Relaxed point defects in MgNa2Nb4O8 (P2/m)

Each is one defect in a periodic cell, named by the atoms that it adds and removes. Nearby atoms may have rearranged, and its site needn't be the most stable one. Unless it was free, the lattice is the bulk crystal's, which may come from another functional.

Nb in place of one Na atom (Mg6Na11Nb25O48, charge +3, atomic moments summing to 0.9 μB), loosely relaxed in r2SCAN:
90
Lattice="-10.1348 0 0.0108 -5.0674 8.8322 0.0054 0.1281 0 -11.0545" pbc="T T T"
Mg -9.987 0.002 -11.04
O -10.817 1.474 -9.768
O -5.776 1.476 -9.755
O -10.819 4.413 -9.77
O -5.764 4.42 -9.782
O -10.839 7.372 -9.762
O -5.749 7.377 -9.771
O -3.4 0.014 -9.674
O -8.446 2.944 -9.65
O -3.39 2.943 -9.678
O -8.454 5.891 -9.674
O -3.38 5.911 -9.675
O -8.444 0.012 -9.632
Nb -1.643 0.01 -8.456
Nb -1.637 2.949 -8.459
Nb -6.7 5.903 -8.453
Nb -6.698 0.004 -8.413
Nb -4.148 1.486 -8.355
Nb -6.694 2.97 -8.439
Nb -9.214 4.432 -8.355
Nb -4.144 4.427 -8.377
Nb -11.767 5.894 -8.44
Nb -9.218 7.367 -8.366
Nb -9.223 1.484 -8.339
Nb -4.149 7.361 -8.344
O -3.288 0.006 -7.078
O -0.811 1.479 -7.103
O -3.28 2.954 -7.084
O -10.936 4.427 -7.105
O -5.861 4.43 -7.105
O -8.365 5.904 -7.079
O -3.295 5.881 -7.073
O -10.927 7.364 -7.082
O -5.877 7.36 -7.107
O -5.9 1.506 -6.982
O -8.329 2.933 -6.971
O -8.352 0.037 -6.913
Nb -7.537 1.47 -5.52
Na -2.47 1.469 -5.526
Na -10.156 2.986 -5.528
Na -4.894 3.003 -5.526
Na -12.595 4.411 -5.515
Na -7.537 4.525 -5.533
Na -10.071 5.885 -5.518
Na -5.003 5.885 -5.523
Na -12.605 7.247 -5.502
Na -7.546 7.359 -5.521
Na -9.986 8.785 -5.508
Na -5.113 8.769 -5.52
O -6.745 0.007 -4.07
O -9.174 1.434 -4.059
O -6.722 2.903 -4.128
O -1.651 2.933 -3.974
O -9.214 4.408 -3.954
O -11.776 5.867 -3.957
O -6.711 5.891 -3.973
O -6.727 8.818 -3.962
O -4.128 1.461 -3.949
O -4.129 4.412 -3.939
O -14.281 7.341 -3.931
O -9.206 7.344 -3.931
Nb -10.926 1.454 -2.686
Nb -5.852 1.456 -2.701
Nb -10.924 4.404 -2.669
Nb -5.857 4.41 -2.701
Nb -10.927 7.34 -2.681
Nb -5.862 7.345 -2.67
Nb -8.376 2.936 -2.627
Nb -3.296 2.93 -2.595
Nb -13.441 5.869 -2.583
Nb -8.375 5.878 -2.596
Nb -13.447 8.802 -2.596
Nb -8.37 8.822 -2.587
O -11.674 2.925 -1.367
O -6.63 2.927 -1.408
O -11.687 5.88 -1.362
O -6.627 5.861 -1.371
O -11.695 8.828 -1.386
O -6.616 8.829 -1.368
O -9.298 1.464 -1.286
O -4.257 1.466 -1.273
O -9.303 4.4 -1.273
O -4.257 4.395 -1.275
O -9.323 7.358 -1.265
O -4.242 7.352 -1.265
Mg -5.089 0.001 0.006
Mg -10.112 2.938 0.007
Mg -5.087 2.937 -0.001
Mg -10.135 5.886 0.01
Mg -5.067 5.886 0.004

Nb in place of one Na atom (Mg6Na11Nb25O48, charge +1, atomic moments summing to 2.7 μB), loosely relaxed in r2SCAN:
90
Lattice="-10.1348 0 0.0108 -5.0674 8.8322 0.0054 0.1281 0 -11.0545" pbc="T T T"
O -10.838 1.47 -9.787
O -5.76 1.469 -9.79
O -10.832 4.413 -9.782
O -5.762 4.415 -9.791
O -10.829 7.356 -9.786
O -5.765 7.358 -9.787
O -3.384 -0.001 -9.688
O -8.455 2.946 -9.687
O -3.383 2.941 -9.688
O -8.451 5.885 -9.686
O -3.384 5.887 -9.691
O -13.522 8.827 -9.682
Nb -1.636 -0.001 -8.453
Nb -1.636 2.944 -8.453
Nb -6.699 2.953 -8.468
Nb -11.766 8.822 -8.462
Nb -9.23 1.471 -8.384
Nb -4.144 1.472 -8.372
Nb -9.222 4.423 -8.369
Nb -4.149 4.416 -8.375
Nb -11.77 5.886 -8.444
Nb -6.702 5.89 -8.45
Nb -9.217 7.359 -8.369
Nb -4.154 7.353 -8.374
O -5.894 1.47 -7.083
O -0.8 1.471 -7.104
O -3.293 2.941 -7.07
O -10.935 4.419 -7.094
O -5.868 4.412 -7.103
O -8.366 5.887 -7.066
O -3.298 5.883 -7.071
O -10.935 7.361 -7.097
O -5.868 7.355 -7.1
O -8.361 8.829 -7.065
O -8.349 0.009 -7.048
O -8.35 2.929 -7.049
Nb -7.537 1.47 -5.52
Na -2.469 1.469 -5.526
Na -10.116 2.97 -5.521
Na -4.959 2.968 -5.52
Na -2.47 4.414 -5.526
Na -7.537 4.462 -5.52
Na -10.071 5.885 -5.518
Na -5.002 5.885 -5.523
Na -12.604 7.309 -5.516
Na -7.537 7.356 -5.521
Na -10.025 8.803 -5.514
Na -5.048 8.804 -5.527
O -6.724 0.01 -3.992
O -9.181 1.47 -3.957
O -6.725 2.93 -3.993
O -1.646 2.942 -3.982
O -11.776 5.884 -3.97
O -6.708 5.888 -3.975
O -6.713 8.83 -3.976
O -4.139 1.469 -3.947
O -9.206 4.41 -3.938
O -4.138 4.416 -3.946
O -14.274 7.36 -3.933
O -9.206 7.353 -3.941
Nb -10.93 1.468 -2.669
Nb -5.844 1.468 -2.657
Nb -10.925 4.413 -2.666
Nb -5.852 4.419 -2.672
Nb -10.92 7.349 -2.667
Nb -5.858 7.355 -2.671
Nb -3.303 2.94 -2.598
Nb -8.374 2.95 -2.573
Nb -13.439 5.883 -2.586
Nb -8.371 5.886 -2.591
Nb -13.442 8.82 -2.568
Nb -8.371 8.828 -2.593
O -11.69 2.94 -1.353
O -6.619 2.945 -1.354
O -11.69 5.886 -1.35
O -6.622 5.884 -1.355
O -6.623 8.831 -1.358
O -9.314 1.47 -1.25
O -4.236 1.47 -1.253
O -4.242 4.414 -1.259
O -9.31 7.359 -1.254
O -4.245 7.358 -1.255
O -11.686 8.826 -1.348
O -9.312 4.416 -1.249
Mg -10.139 2.943 0.01
Mg -5.062 2.942 0.004
Mg -10.135 5.886 0.009
Mg -5.067 5.886 0.004
Mg -10.13 8.829 0.009
Mg -5.072 8.83 0.005

Nb in place of one Na atom (Mg6Na11Nb25O48, charge -1, atomic moments summing to 0.9 μB), loosely relaxed in r2SCAN:
90
Lattice="-10.1348 0 0.0108 -5.0674 8.8322 0.0054 0.1281 0 -11.0545" pbc="T T T"
Mg -9.972 0.027 -10.983
Mg -9.993 2.914 -11.005
Mg -4.95 2.928 -11.047
Mg -9.999 5.868 -11.042
Mg -10.102 8.809 -10.988
O -10.848 1.472 -9.804
O -5.765 1.488 -9.775
O -10.811 4.4 -9.814
O -5.751 4.432 -9.843
O -10.785 7.28 -9.85
O -5.757 7.369 -9.828
O -3.405 0.014 -9.716
O -8.453 2.94 -9.655
O -3.371 2.944 -9.724
O -8.443 5.893 -9.705
O -3.38 5.905 -9.728
O -8.422 0.072 -9.56
Nb -1.637 0.012 -8.46
Nb -6.673 3.007 -8.465
Nb -1.619 2.955 -8.465
Nb -11.769 5.911 -8.462
Nb -6.704 5.909 -8.472
Nb -4.133 1.489 -8.385
Nb -9.213 4.444 -8.375
Nb -4.135 4.427 -8.407
Nb -4.164 7.347 -8.367
Nb -9.236 7.381 -8.386
Nb -6.755 0.109 -8.215
Nb -9.166 1.512 -8.205
O -3.298 0.012 -7.064
O -0.818 1.495 -7.059
O -3.274 2.957 -7.087
O -10.926 4.433 -7.089
O -5.845 4.457 -7.108
O -3.302 5.844 -7.077
O -8.37 5.916 -7.077
O -5.903 7.338 -7.102
O -5.761 1.638 -7.016
O -8.309 3.086 -7.007
O -10.926 7.364 -7.048
O -13.586 8.589 -6.859
Nb -7.562 1.404 -5.756
Na -4.994 5.909 -5.558
Na -2.483 1.481 -5.546
Na -10.092 2.976 -5.53
Na -4.941 3.012 -5.523
Na -12.588 4.399 -5.546
Na -7.514 4.489 -5.531
Na -10.061 5.886 -5.547
Na -12.596 7.238 -5.498
Na -7.558 7.363 -5.544
Na -10.027 8.828 -5.523
Na -5.121 8.788 -5.51
O -6.735 2.906 -4.06
O -9.183 1.448 -4.017
O -4.13 1.464 -3.961
O -1.645 2.934 -3.993
O -9.209 4.417 -3.964
O -4.131 4.415 -3.961
O -11.771 5.859 -3.977
O -6.707 5.893 -3.989
O -9.209 7.35 -3.954
O -11.807 8.823 -4.037
O -6.734 8.822 -3.975
O -14.287 7.336 -3.937
Nb -10.923 1.457 -2.684
Nb -5.861 1.459 -2.709
Nb -10.919 4.398 -2.676
Nb -5.857 4.401 -2.703
Nb -10.927 7.344 -2.69
Nb -5.862 7.35 -2.671
Nb -8.375 2.936 -2.627
Nb -3.302 2.928 -2.606
Nb -13.439 5.87 -2.594
Nb -8.376 5.881 -2.606
Nb -13.448 8.812 -2.611
Nb -8.379 8.822 -2.589
O -11.676 2.929 -1.364
O -6.629 2.929 -1.396
O -11.688 5.875 -1.37
O -6.625 5.867 -1.374
O -11.704 8.826 -1.387
O -6.612 8.828 -1.362
O -9.298 1.46 -1.278
O -4.27 1.461 -1.277
O -9.302 4.399 -1.273
O -4.249 4.401 -1.28
O -9.32 7.355 -1.279
O -4.238 7.36 -1.267
Mg -5.067 5.895 0.004

Nb in place of one Mg atom (Mg5Na12Nb25O48, charge +1, atomic moments summing to 1.8 μB), loosely relaxed in r2SCAN:
90
Lattice="-10.1348 0 0.0108 -5.0674 8.8322 0.0054 0.1281 0 -11.0545" pbc="T T T"
Nb 0.122 0 -11.052
Mg -4.946 0 -11.047
Mg -4.945 2.925 -11.047
Mg -10.027 3.017 -11.033
Mg -10.014 5.908 -11.041
O -5.765 1.47 -9.777
O -10.881 1.568 -9.758
O -10.842 4.44 -9.767
O -5.771 4.404 -9.781
O -5.792 7.297 -9.798
O -10.83 7.368 -9.771
O -8.389 0.003 -9.685
O -3.384 0.008 -9.687
O -8.463 2.95 -9.68
O -3.391 2.955 -9.675
O -8.457 5.89 -9.675
O -3.39 5.89 -9.684
Nb -6.686 0.007 -8.425
Nb -1.649 0.015 -8.444
Nb -9.224 1.494 -8.355
Nb -4.153 1.48 -8.361
Nb -6.708 2.948 -8.438
Nb -1.652 2.972 -8.426
Nb -9.224 4.425 -8.354
Nb -4.159 4.421 -8.361
Nb -11.775 5.9 -8.429
Nb -6.718 5.879 -8.434
Nb -9.218 7.367 -8.357
Nb -4.15 7.354 -8.36
O -8.372 0.005 -7.065
O -3.298 0.004 -7.061
O -5.869 1.478 -7.086
O -0.804 1.478 -7.099
O -8.371 2.944 -7.056
O -3.307 2.952 -7.055
O -10.941 4.431 -7.078
O -5.874 4.42 -7.09
O -8.367 5.891 -7.053
O -3.304 5.893 -7.061
O -10.935 7.365 -7.081
O -5.873 7.369 -7.103
Na -5.011 0.001 -5.519
Na 0.057 0 -5.526
Na -7.549 1.47 -5.517
Na -2.476 1.471 -5.521
Na -10.076 2.944 -5.512
Na -5.015 2.943 -5.52
Na -7.545 4.417 -5.517
Na -2.477 4.417 -5.522
Na -10.074 5.89 -5.513
Na -5.013 5.889 -5.521
Na -12.613 7.362 -5.512
Na -7.54 7.364 -5.517
O -4.152 1.468 -3.952
O -6.72 2.941 -3.981
O -1.649 2.94 -3.983
O -4.147 4.402 -3.955
O -11.78 5.881 -3.978
O -6.716 5.887 -3.979
O -11.789 8.829 -3.973
O -6.716 8.828 -3.969
O -9.215 1.464 -3.932
O -9.213 4.413 -3.943
O -14.283 7.354 -3.936
O -9.219 7.354 -3.947
Nb -10.937 1.479 -2.675
Nb -5.869 1.467 -2.676
Nb -10.928 4.411 -2.672
Nb -5.863 4.407 -2.679
Nb -5.864 7.337 -2.679
Nb -10.934 7.353 -2.672
Nb -3.312 2.933 -2.604
Nb -8.368 2.953 -2.6
Nb -13.435 5.86 -2.607
Nb -8.379 5.885 -2.596
Nb -13.437 8.819 -2.591
Nb -8.401 8.826 -2.608
O -6.63 2.942 -1.358
O -11.696 5.879 -1.358
O -6.624 5.882 -1.353
O -4.256 1.464 -1.262
O -11.697 2.943 -1.349
O -9.316 4.428 -1.253
O -4.245 4.393 -1.266
O -4.207 7.268 -1.278
O -9.322 7.362 -1.257
O -11.702 8.826 -1.347
O -6.696 8.829 -1.349
O -9.294 1.532 -1.238
Mg -5.063 5.816 0

Nb in place of one Mg atom (Mg5Na12Nb25O48, charge +3), loosely relaxed in r2SCAN:
90
Lattice="-10.1348 0 0.0108 -5.0674 8.8322 0.0054 0.1281 0 -11.0545" pbc="T T T"
Nb 0.123 0 -11.051
Mg -4.946 0.001 -11.047
Mg -4.944 2.91 -11.047
Mg -10.01 3.065 -11.042
Mg -4.943 5.767 -11.047
Mg -10.016 5.923 -11.042
O -5.808 7.316 -9.858
O -8.394 0.002 -9.773
O -10.872 1.511 -9.85
O -5.768 1.468 -9.778
O -10.845 4.438 -9.772
O -5.777 4.393 -9.777
O -10.837 7.367 -9.773
O -3.392 0.001 -9.69
O -3.391 2.945 -9.68
O -8.462 2.956 -9.694
O -8.461 5.89 -9.675
O -3.395 5.878 -9.699
Nb -1.655 0.001 -8.463
Nb -1.653 2.962 -8.458
Nb -6.722 5.87 -8.453
Nb -6.692 0.002 -8.449
Nb -9.221 1.488 -8.39
Nb -4.16 1.471 -8.367
Nb -6.712 2.944 -8.448
Nb -9.223 4.426 -8.364
Nb -4.156 4.411 -8.369
Nb -11.78 5.893 -8.442
Nb -4.155 7.348 -8.395
Nb -9.229 7.365 -8.362
O -5.88 1.471 -7.108
O -0.803 1.465 -7.138
O -8.378 2.935 -7.08
O -3.295 2.939 -7.077
O -10.944 4.414 -7.105
O -5.875 4.42 -7.11
O -8.366 5.892 -7.071
O -3.31 5.894 -7.085
O -10.95 7.364 -7.102
O -5.871 7.367 -7.132
O -13.453 8.831 -7.098
O -8.367 8.831 -7.07
Na -5.01 0 -5.519
Na 0.057 0 -5.524
Na -7.555 1.467 -5.521
Na -2.465 1.466 -5.517
Na -10.079 2.937 -5.514
Na -5.009 2.942 -5.519
Na -7.544 4.417 -5.516
Na -2.477 4.416 -5.522
Na -10.08 5.891 -5.514
Na -5.009 5.896 -5.519
Na -12.623 7.366 -5.516
Na -7.534 7.367 -5.512
O -6.72 0.002 -3.964
O -6.722 2.941 -3.963
O -1.643 2.938 -3.96
O -11.794 5.893 -3.957
O -6.71 5.898 -3.954
O -1.634 0.002 -3.936
O -9.217 1.466 -3.902
O -4.137 1.469 -3.931
O -9.213 4.413 -3.924
O -4.144 4.419 -3.929
O -14.284 7.366 -3.896
O -9.207 7.362 -3.926
Nb -5.859 1.468 -2.672
Nb -10.933 4.421 -2.665
Nb -5.864 4.407 -2.67
Nb -10.928 7.361 -2.667
Nb -8.364 0 -2.577
Nb -10.932 1.484 -2.639
Nb -3.307 2.941 -2.592
Nb -8.366 2.962 -2.581
Nb -13.435 5.87 -2.576
Nb -8.375 5.888 -2.586
Nb -5.866 7.345 -2.644
Nb -8.395 8.831 -2.585
O -6.627 2.944 -1.359
O -11.697 5.888 -1.354
O -6.627 0 -1.349
O -4.25 1.466 -1.262
O -11.692 2.954 -1.335
O -9.311 4.439 -1.257
O -4.242 4.394 -1.262
O -6.625 5.877 -1.34
O -9.32 7.365 -1.256
O -6.69 8.831 -1.263
O -9.279 1.516 -1.175
O -4.214 7.322 -1.182

Nb in place of one Mg atom (Mg5Na12Nb25O48, charge -1), loosely relaxed in r2SCAN:
90
Lattice="-10.1348 0 0.0108 -5.0674 8.8322 0.0054 0.1281 0 -11.0545" pbc="T T T"
Mg -4.959 0.002 -11.017
Mg -4.951 2.92 -11.012
Mg -4.89 5.797 -11.048
Mg -10.01 5.925 -11.007
Nb 0.058 0.06 -10.769
O -11.036 1.774 -9.915
O -5.761 1.46 -9.776
O -5.764 4.376 -9.776
O -10.836 4.483 -9.771
O -5.717 7.128 -9.835
O -10.806 7.361 -9.756
O -13.33 8.628 -9.753
O -3.413 2.95 -9.665
O -8.451 2.955 -9.723
O -3.349 5.818 -9.676
O -8.45 5.882 -9.673
O -8.463 8.827 -9.697
Nb -1.576 0.005 -8.652
Nb -9.241 1.4 -8.577
Nb -6.718 2.931 -8.42
Nb -1.65 2.977 -8.42
Nb -11.761 5.876 -8.395
Nb -6.716 5.863 -8.425
Nb -4.109 7.28 -8.362
Nb -11.747 8.825 -8.411
Nb -4.146 1.461 -8.336
Nb -9.222 4.407 -8.343
Nb -4.156 4.392 -8.332
Nb -9.201 7.36 -8.33
O -0.753 1.411 -7.22
O -5.883 1.464 -7.059
O -5.871 4.412 -7.055
O -5.863 7.375 -7.147
O -13.449 8.831 -7.102
O -3.3 2.934 -7.014
O -8.326 2.999 -7.026
O -10.93 4.416 -7.036
O -8.352 5.89 -7.028
O -3.294 5.862 -7.004
O -10.936 7.357 -7.049
O -8.47 8.822 -6.985
Na 0.053 0.005 -5.586
Na -2.459 1.44 -5.569
Na -7.575 1.482 -5.555
Na -10.057 2.918 -5.572
Na -5.041 0.005 -5.503
Na -5.019 2.934 -5.525
Na -7.536 4.433 -5.51
Na -2.471 4.407 -5.513
Na -10.064 5.897 -5.519
Na -5.023 5.901 -5.53
Na -12.624 7.376 -5.52
Na -7.536 7.39 -5.548
O -6.741 0.012 -3.963
O -1.646 0.009 -3.963
O -6.728 2.946 -3.971
O -1.646 2.942 -3.993
O -4.158 4.422 -3.953
O -11.788 5.908 -3.978
O -6.716 5.909 -3.969
O -9.223 1.473 -3.925
O -4.155 1.477 -3.946
O -9.215 4.425 -3.943
O -14.293 7.378 -3.924
O -9.216 7.37 -3.934
Nb -10.939 1.49 -2.658
Nb -5.874 1.478 -2.668
Nb -10.935 4.433 -2.684
Nb -5.87 4.417 -2.674
Nb -10.937 7.37 -2.664
Nb -5.866 7.363 -2.653
Nb -8.391 0.007 -2.565
Nb -3.326 0.013 -2.597
Nb -3.318 2.948 -2.612
Nb -8.383 2.96 -2.589
Nb -13.447 5.89 -2.595
Nb -8.379 5.901 -2.593
O -11.711 2.981 -1.373
O -6.632 2.952 -1.35
O -11.698 5.896 -1.355
O -6.628 5.883 -1.351
O -6.633 0.007 -1.342
O -1.594 0.024 -1.333
O -4.258 1.48 -1.258
O -4.246 4.398 -1.269
O -9.323 4.451 -1.262
O -9.331 1.527 -1.225
O -4.242 7.32 -1.249
O -9.324 7.373 -1.25
Mg -10.17 3.065 0.007

Nb in place of one Mg atom (Mg5Na12Nb25O48, charge -3), loosely relaxed in r2SCAN:
90
Lattice="-10.1348 0 0.0108 -5.0674 8.8322 0.0054 0.1281 0 -11.0545" pbc="T T T"
Mg -4.938 2.904 -11.029
Mg -9.984 3.025 -11.04
Mg -4.938 5.764 -11.046
Mg -10.015 5.906 -11.025
Mg -10.016 8.826 -11.027
Nb -5.024 8.756 -10.867
O -5.966 7.04 -9.939
O -5.739 1.467 -9.767
O -10.795 1.696 -9.815
O -5.76 4.336 -9.783
O -10.833 4.455 -9.768
O -10.821 7.371 -9.769
O -3.396 0.002 -9.71
O -8.286 0.149 -9.733
O -3.383 2.941 -9.679
O -8.425 2.999 -9.677
O -8.48 5.87 -9.67
O -3.374 5.882 -9.714
Nb -6.603 8.823 -8.677
Nb -14.288 7.468 -8.545
Nb -6.676 0.018 -8.418
Nb -9.182 1.531 -8.356
Nb -6.691 2.95 -8.404
Nb -1.65 2.969 -8.423
Nb -6.707 5.847 -8.423
Nb -11.784 5.901 -8.412
Nb -4.127 1.466 -8.337
Nb -9.223 4.435 -8.331
Nb -4.15 4.423 -8.348
Nb -9.2 7.367 -8.333
O -5.814 7.418 -7.215
O -8.353 0.011 -7.073
O -0.8 1.461 -7.136
O -10.948 7.364 -7.055
O -5.862 1.474 -7.048
O -3.296 2.935 -7.023
O -8.36 2.964 -7.001
O -10.94 4.423 -7.047
O -5.859 4.405 -7.035
O -8.361 5.893 -7.009
O -3.283 5.851 -7.032
O -8.47 8.83 -6.982
Na 0.047 0.002 -5.578
Na -2.471 1.44 -5.558
Na -5.003 5.926 -5.554
Na -7.556 1.461 -5.515
Na -10.087 2.928 -5.531
Na -4.999 2.935 -5.517
Na -7.53 4.427 -5.502
Na -2.479 4.407 -5.523
Na -10.082 5.894 -5.516
Na -12.651 7.353 -5.534
Na -7.515 7.388 -5.549
Na -10.108 8.818 -5.491
O -1.64 0.015 -3.986
O -4.146 1.459 -3.958
O -6.721 2.92 -4
O -1.646 2.94 -4.017
O -9.22 4.394 -3.976
O -4.146 4.414 -3.979
O -11.807 5.889 -3.991
O -6.697 5.896 -4.008
O -9.222 7.342 -3.963
O -11.809 8.821 -3.974
O -9.228 1.459 -3.938
O -14.33 7.401 -3.918
Nb -10.956 1.502 -2.657
Nb -5.866 1.453 -2.674
Nb -10.939 4.419 -2.68
Nb -5.862 4.4 -2.686
Nb -10.95 7.345 -2.668
Nb -8.404 0.002 -2.554
Nb -8.379 2.938 -2.599
Nb -3.314 2.949 -2.618
Nb -13.483 5.89 -2.586
Nb -8.375 5.87 -2.612
Nb -5.889 7.405 -2.586
Nb -8.38 8.821 -2.59
O -6.629 5.853 -1.35
O -1.674 0.075 -1.291
O -6.63 2.927 -1.347
O -11.705 2.973 -1.339
O -11.698 5.872 -1.339
O -11.705 8.827 -1.328
O -9.33 1.535 -1.229
O -4.259 1.463 -1.248
O -9.316 4.427 -1.246
O -4.244 4.37 -1.247
O -4.171 7.248 -1.18
O -9.332 7.36 -1.242

Nb in place of one Mg atom (Mg5Na12Nb25O48, charge +2, atomic moments summing to 0.9 μB), loosely relaxed in r2SCAN:
90
Lattice="-10.1348 0 0.0108 -5.0674 8.8322 0.0054 0.1281 0 -11.0545" pbc="T T T"
Nb 0.122 0 -11.052
Mg -4.945 0 -11.047
Mg -4.945 2.918 -11.047
Mg -10.011 3.04 -11.042
Mg -4.945 5.793 -11.047
Mg -10.014 5.915 -11.041
O -8.411 0.002 -9.757
O -10.872 1.533 -9.81
O -5.769 1.468 -9.78
O -10.844 4.435 -9.772
O -5.776 4.397 -9.778
O -5.807 7.299 -9.816
O -10.837 7.365 -9.774
O -3.391 0.001 -9.687
O -3.394 2.946 -9.678
O -8.463 2.952 -9.686
O -8.462 5.887 -9.673
O -3.397 5.881 -9.692
Nb -6.695 0.002 -8.443
Nb -1.664 0.001 -8.447
Nb -9.228 1.489 -8.373
Nb -4.16 1.474 -8.364
Nb -6.712 2.945 -8.443
Nb -1.658 2.96 -8.445
Nb -9.226 4.423 -8.359
Nb -4.16 4.413 -8.365
Nb -11.781 5.892 -8.437
Nb -6.726 5.874 -8.439
Nb -4.162 7.346 -8.378
Nb -9.228 7.363 -8.359
O -3.305 0 -7.066
O -5.88 1.471 -7.099
O -0.807 1.47 -7.119
O -8.377 2.938 -7.069
O -3.303 2.944 -7.066
O -10.944 4.418 -7.094
O -5.876 4.416 -7.099
O -8.373 5.889 -7.06
O -3.309 5.892 -7.074
O -10.949 7.363 -7.094
O -5.875 7.363 -7.113
O -13.451 8.831 -7.084
Na -5.011 0 -5.52
Na 0.057 0 -5.525
Na -7.551 1.467 -5.522
Na -2.47 1.468 -5.518
Na -10.079 2.942 -5.514
Na -5.01 2.94 -5.519
Na -7.545 4.417 -5.517
Na -2.477 4.416 -5.522
Na -10.079 5.892 -5.514
Na -5.01 5.891 -5.519
Na -12.619 7.365 -5.516
Na -7.538 7.366 -5.512
O -6.716 0.001 -3.973
O -6.714 2.944 -3.974
O -1.643 2.941 -3.971
O -11.784 5.889 -3.967
O -6.71 5.894 -3.965
O -1.637 0.001 -3.949
O -9.212 1.469 -3.921
O -4.138 1.469 -3.94
O -9.211 4.417 -3.935
O -4.143 4.415 -3.94
O -14.28 7.363 -3.915
O -9.207 7.362 -3.934
Nb -10.925 1.486 -2.656
Nb -5.86 1.47 -2.675
Nb -10.928 4.419 -2.669
Nb -5.861 4.409 -2.675
Nb -5.859 7.343 -2.661
Nb -10.927 7.359 -2.669
Nb -8.356 0 -2.592
Nb -3.305 2.941 -2.596
Nb -8.361 2.959 -2.595
Nb -13.429 5.872 -2.59
Nb -8.375 5.888 -2.591
Nb -8.391 8.831 -2.59
O -6.628 0 -1.351
O -6.625 2.945 -1.361
O -11.693 5.886 -1.355
O -4.25 1.468 -1.26
O -11.69 2.951 -1.342
O -9.31 4.436 -1.256
O -4.243 4.398 -1.262
O -6.623 5.881 -1.348
O -9.318 7.365 -1.254
O -6.675 8.831 -1.277
O -9.28 1.534 -1.218
O -4.214 7.3 -1.224

Nb in place of one Mg atom (Mg5Na12Nb25O48, charge -2, atomic moments summing to 0.9 μB), loosely relaxed in r2SCAN:
90
Lattice="-10.1348 0 0.0108 -5.0674 8.8322 0.0054 0.1281 0 -11.0545" pbc="T T T"
Mg -4.94 2.91 -11.02
Mg -9.979 3.026 -11.037
Mg -4.956 5.776 -11.044
Mg -10.016 5.91 -11.015
Mg -10.014 8.83 -11.017
Nb -5.018 8.773 -10.821
O -5.968 7.057 -9.922
O -5.738 1.471 -9.767
O -10.807 1.705 -9.813
O -5.764 4.346 -9.783
O -10.835 4.459 -9.767
O -10.82 7.375 -9.771
O -3.386 0.006 -9.708
O -8.273 0.162 -9.732
O -3.382 2.947 -9.679
O -8.426 3 -9.675
O -8.478 5.875 -9.667
O -3.378 5.889 -9.721
Nb -1.544 0.003 -8.65
Nb -14.287 7.463 -8.544
Nb -6.674 0.019 -8.415
Nb -9.183 1.536 -8.352
Nb -6.691 2.954 -8.404
Nb -1.649 2.972 -8.421
Nb -11.785 5.907 -8.413
Nb -6.711 5.85 -8.418
Nb -4.127 1.469 -8.339
Nb -9.222 4.437 -8.33
Nb -4.149 4.43 -8.349
Nb -9.2 7.373 -8.335
O -5.815 7.417 -7.206
O -8.357 0.012 -7.076
O -0.797 1.463 -7.129
O -10.942 7.369 -7.055
O -3.387 0.003 -6.996
O -5.86 1.477 -7.049
O -3.294 2.94 -7.025
O -8.358 2.968 -7
O -10.941 4.426 -7.048
O -5.859 4.408 -7.037
O -3.276 5.849 -7.03
O -8.366 5.896 -7.008
Na -2.47 1.443 -5.555
Na -4.996 5.918 -5.568
Na -7.52 7.391 -5.561
Na -5.012 8.83 -5.573
Na -7.554 1.462 -5.518
Na -10.088 2.931 -5.529
Na -5 2.937 -5.522
Na -7.535 4.428 -5.507
Na -2.477 4.404 -5.521
Na -10.086 5.896 -5.52
Na -12.64 7.353 -5.543
Na -10.105 8.825 -5.499
O -1.644 0.001 -3.975
O -4.153 1.462 -3.951
O -6.723 2.927 -3.989
O -1.651 2.931 -3.994
O -9.224 4.402 -3.96
O -4.154 4.411 -3.962
O -11.801 5.887 -3.977
O -6.704 5.903 -3.999
O -9.221 7.349 -3.954
O -11.81 8.821 -3.965
O -9.228 1.452 -3.93
O -14.302 7.372 -3.923
Nb -10.946 1.478 -2.653
Nb -5.871 1.455 -2.671
Nb -10.94 4.412 -2.674
Nb -5.875 4.399 -2.687
Nb -10.942 7.35 -2.666
Nb -8.384 2.935 -2.597
Nb -3.317 2.937 -2.608
Nb -13.464 5.875 -2.588
Nb -8.383 5.875 -2.61
Nb -5.883 7.351 -2.65
Nb -13.464 8.823 -2.554
Nb -8.391 8.821 -2.596
O -6.631 2.93 -1.354
O -6.643 5.853 -1.368
O -1.631 0.001 -1.333
O -4.256 1.464 -1.255
O -11.704 2.955 -1.344
O -9.319 4.431 -1.256
O -4.256 4.38 -1.261
O -11.701 5.879 -1.346
O -11.701 8.824 -1.331
O -9.324 1.524 -1.237
O -4.239 7.269 -1.227
O -9.327 7.36 -1.249
